Relaxed structures: Fm-3m SrF2(111) on R-3m RbYS2(0001)

2 cells of SrF2(111) on 2 of RbYS2(0001), with [10-1] along [11-20]; the film is strained by −0.9% and −0.9% in the plane and +0.9% along its normal. The learned potential PET-MAD placed the film on the substrate, for up to three pairs of terminations. DFT then relaxed up to 6 Å on each side of the interface, with the rest of the substrate held and the rest of the film rigid, and the same atoms of each slab alone.

The interface (24 F, 6 Rb, 12 S, 12 Sr and 6 Y atoms), relaxed in r2SCAN+rVV10:
60
Lattice="-2.0237 3.5052 0 -6.0712 -3.5052 0 0 0 56" pbc="T T F"
Rb -4.074 -0.015 6.658
S -6.068 -1.164 8.731
S -2.036 -1.173 8.706
Y -4.071 -2.348 10.207
Y -2.012 1.175 10.164
S -4.036 0.01 11.671
S -0.017 -0.007 11.67
Rb -6.071 -1.168 13.979
Rb -2.024 -1.168 13.979
S -4.047 -2.337 16.311
S -2.024 1.168 16.311
Y -4.047 0 17.788
Y 0 0 17.788
S -6.071 -1.168 19.264
S -2.024 -1.168 19.264
Rb -4.047 -2.337 21.596
Rb -2.024 1.168 21.596
S -6.07 -3.501 23.919
S -4.055 -0.001 23.933
Y -6.098 -1.18 25.408
Y -2.006 -1.154 25.395
S -4.062 -2.341 26.866
S -2.017 1.176 26.888
Rb -4.061 -0.002 28.835
F -1.995 -1.137 30.839
F -5.916 -1.064 30.969
Sr -1.902 1.254 31.612
Sr -3.967 -2.275 31.783
F -6.007 -3.453 32.535
F -3.914 0.092 32.564
F -3.955 -2.267 34.213
F -1.916 1.247 34.159
Sr -5.983 -3.438 35.033
Sr -3.936 0.081 35.044
F -5.971 -1.095 35.886
F -1.924 -1.095 35.886
F -5.974 -3.43 37.543
F -3.95 0.075 37.543
Sr -5.973 -1.094 38.396
Sr -1.925 -1.094 38.396
F -3.947 -2.263 39.248
F -1.924 1.242 39.248
F -5.974 -1.093 40.905
F -1.926 -1.093 40.905
Sr -3.949 -2.262 41.758
Sr -1.925 1.243 41.758
F -5.971 -3.431 42.611
F -3.947 0.074 42.611
F -3.95 -2.261 44.268
F -1.927 1.244 44.268
Sr -5.972 -3.429 45.123
Sr -3.948 0.076 45.123
F -5.973 -1.095 45.978
F -1.925 -1.095 45.978
F -5.974 -3.434 47.609
F -3.95 0.071 47.609
Sr -5.973 -1.097 48.467
Sr -1.925 -1.097 48.467
F -3.949 -2.268 49.304
F -1.926 1.238 49.304

The strained slab of Fm-3m SrF2(111) alone (24 F and 12 Sr atoms), relaxed in r2SCAN+rVV10:
36
Lattice="-2.0237 3.5052 0 -6.0712 -3.5052 0 0 0 32" pbc="T T F"
F -5.971 -1.093 6.773
F -1.924 -1.093 6.773
Sr -3.948 -2.262 7.611
Sr -1.925 1.245 7.611
F -5.973 -3.429 8.469
F -3.948 0.077 8.47
F -3.951 -2.259 10.099
F -1.926 1.246 10.099
Sr -5.976 -3.428 10.956
Sr -3.952 0.078 10.955
F -5.975 -1.09 11.81
F -1.928 -1.09 11.81
F -5.978 -3.425 13.466
F -3.954 0.08 13.466
Sr -5.977 -1.089 14.319
Sr -1.929 -1.089 14.319
F -3.952 -2.258 15.172
F -1.928 1.247 15.172
F -5.978 -1.088 16.829
F -1.931 -1.088 16.829
Sr -3.953 -2.257 17.682
Sr -1.929 1.248 17.682
F -5.975 -3.426 18.534
F -3.952 0.079 18.534
F -3.954 -2.257 20.191
F -1.931 1.249 20.191
Sr -5.976 -3.424 21.046
Sr -3.952 0.081 21.046
F -5.977 -1.09 21.901
F -1.929 -1.09 21.901
F -5.978 -3.43 23.533
F -3.954 0.076 23.533
Sr -5.977 -1.093 24.39
Sr -1.929 -1.092 24.39
F -3.954 -2.263 25.227
F -1.93 1.243 25.227
